Relaxed crystal structures

AgCr3O8 (C2/m), relaxed in r2SCAN+U:
{"group": "C2/m", "cell": {"a": 8.457, "b": 5.49, "c": 6.891, "beta": 92.19}, "sites": [["Ag", "2a", 0, 0, 0], ["Cr", "2c", 0, 0, 0.5], ["Cr", "4i", 0.3525, 0, 0.2784], ["O", "4i", 0.2248, 0, 0.451], ["O", "4i", 0.2612, 0, 0.0706], ["O", "8j", 0.0348, 0.2481, 0.7036]]}

Li3Cr2O5 (P1), relaxed in r2SCAN+U:
{"group": "P1", "cell": {"a": 5.006, "b": 5.058, "c": 7.58, "alpha": 70.59, "beta": 83.18, "gamma": 69.48}, "sites": [["Li", "1a", 0, 0, 0], ["Li", "1a", 0.0019, 0.3864, 0.2217], ["Li", "1a", 0.5025, 0.2832, 0.4185], ["Li", "1a", 0.5107, 0.0956, 0.8003], ["Li", "1a", 0.9896, 0.1843, 0.6222], ["Li", "1a", 0.9963, 0.5842, 0.8141], ["Cr", "1a", 0.0009, 0.791, 0.4102], ["Cr", "1a", 0.4927, 0.6889, 0.6221], ["Cr", "1a", 0.4999, 0.8956, 0.202], ["Cr", "1a", 0.5032, 0.4862, 0.0166], ["O", "1a", 0.2549, 0.0159, 0.4126], ["O", "1a", 0.2602, 0.6569, 0.2086], ["O", "1a", 0.266, 0.4751, 0.6002], ["O", "1a", 0.2763, 0.2311, 0.0331], ["O", "1a", 0.2786, 0.818, 0.8104], ["O", "1a", 0.7272, 0.7262, 0.0345], ["O", "1a", 0.7331, 0.3567, 0.8137], ["O", "1a", 0.74, 0.1272, 0.2103], ["O", "1a", 0.7397, 0.5707, 0.4146], ["O", "1a", 0.7434, 0.9155, 0.6039]]}

Li3Cr2O5 (P-1), relaxed in r2SCAN+U:
{"group": "P-1", "cell": {"a": 5.054, "b": 5.802, "c": 6.288, "alpha": 76.58, "beta": 84.05, "gamma": 107.4}, "sites": [["Cr", "1a", 0, 0, 0], ["Cr", "1c", 0, 0.5, 0], ["Cr", "2i", 0.7937, 0.6004, 0.4103], ["Li", "2i", 0.5959, 0.1856, 0.8003], ["Li", "2i", 0.781, 0.086, 0.4107], ["Li", "2i", 0.5904, 0.7139, 0.8033], ["O", "2i", 0.275, 0.3459, 0.9006], ["O", "2i", 0.7356, 0.1573, 0.0866], ["O", "2i", 0.0767, 0.9376, 0.2902], ["O", "2i", 0.9231, 0.5447, 0.6959], ["O", "2i", 0.501, 0.7263, 0.5038]]}
